Relaxed structures: InBTeF4

Films of InBTeF4 with (110) faces were cut to different thicknesses. Each has the bulk's composition, and bare surfaces. Indices refer to the conventional cell of the ordered crystal (F-43m). The in-plane lattice was held at the bulk's, and all atoms relaxed.

InBTeF4 (F-43m), relaxed in PBE:
{"group": "F-43m", "cell": {"a": 7.725}, "sites": [["B", "4d", 0.25, 0.25, 0.75], ["F", "16e", 0.1443, 0.1443, 0.8557], ["In", "4c", 0.25, 0.25, 0.25], ["Te", "4b", 0, 0, 0.5]]}

The (110) surface of InBTeF4 (F-43m), 5.4 Å film, relaxed in PBE (doubtful: the cells may differ in a second way, such as a distortion that only some of them made, so their differences needn't come from the stated change):
14
Lattice="7.7259 0 0 0 5.463 0 0 0 18.0403" pbc="T T F"
F 1.471 0 5.047
B 1.894 0 6.328
F 2.705 1.183 6.61
F 2.705 4.28 6.61
F 0.835 0 7.278
Te 7.264 2.732 8.284
In 2.439 2.732 8.463
In 6.302 0 9.577
Te 3.401 0 9.757
F 4.698 2.732 10.762
F 6.568 1.549 11.43
F 6.568 3.914 11.43
B 5.757 2.732 11.713
F 5.334 2.732 12.993

The (110) surface of InBTeF4 (F-43m), 10.9 Å film, relaxed in PBE (doubtful: the cells may differ in a second way, such as a distortion that only some of them made, so their differences needn't come from the stated change):
28
Lattice="7.7259 0 0 0 5.463 0 0 0 23.4871" pbc="T T F"
F 1.022 0 4.754
B 1.827 0 5.837
F 2.671 1.178 5.877
F 2.671 4.285 5.877
F 1.088 0 7.074
In 2.894 2.732 7.758
Te 7.721 2.732 8.162
Te 3.998 0 8.838
In 6.896 0 9.261
F 4.422 2.732 10.434
F 0.988 0 10.763
F 6.226 1.57 11.275
F 6.226 3.893 11.275
B 5.43 2.732 11.397
B 1.568 0 12.09
F 2.363 1.162 12.212
F 2.363 4.301 12.212
F 4.851 2.732 12.724
F 0.559 0 13.053
In 3.033 2.732 14.226
Te 0.135 2.732 14.649
Te 3.858 0 15.325
In 6.757 0 15.729
F 4.951 2.732 16.413
F 6.534 1.553 17.61
F 6.534 3.91 17.61
B 5.69 2.732 17.65
F 4.884 2.732 18.733

The (110) surface of InBTeF4 (F-43m), 13.6 Å film, relaxed in PBE (doubtful: the cells may differ in a second way, such as a distortion that only some of them made, so their differences needn't come from the stated change):
35
Lattice="7.7259 0 0 0 5.463 0 0 0 26.2105" pbc="T T F"
F 1.159 0 2.272
B 1.627 0 3.537
F 2.443 1.182 3.796
F 2.443 4.281 3.796
F 0.595 0 4.522
Te 7.035 2.732 5.504
In 2.217 2.732 5.66
In 6.084 0 6.739
Te 3.185 0 6.942
F 4.47 2.732 8.03
F 6.349 1.55 8.671
F 6.349 3.913 8.671
B 5.548 2.732 8.95
F 5.144 2.732 10.251
F 2.405 0 11.957
B 3.159 0 13.105
In 6.156 0 13.105
F 4.105 1.126 13.105
Te 7.435 2.732 13.105
F 4.105 4.337 13.105
F 2.405 0 14.254
F 5.144 2.732 15.96
B 5.548 2.732 17.261
F 6.349 1.55 17.539
F 6.349 3.913 17.539
F 4.47 2.732 18.181
Te 3.185 0 19.269
In 6.084 0 19.471
In 2.217 2.732 20.55
Te 7.035 2.732 20.706
F 0.595 0 21.689
F 2.443 1.182 22.415
F 2.443 4.281 22.415
B 1.627 0 22.674
F 1.159 0 23.939
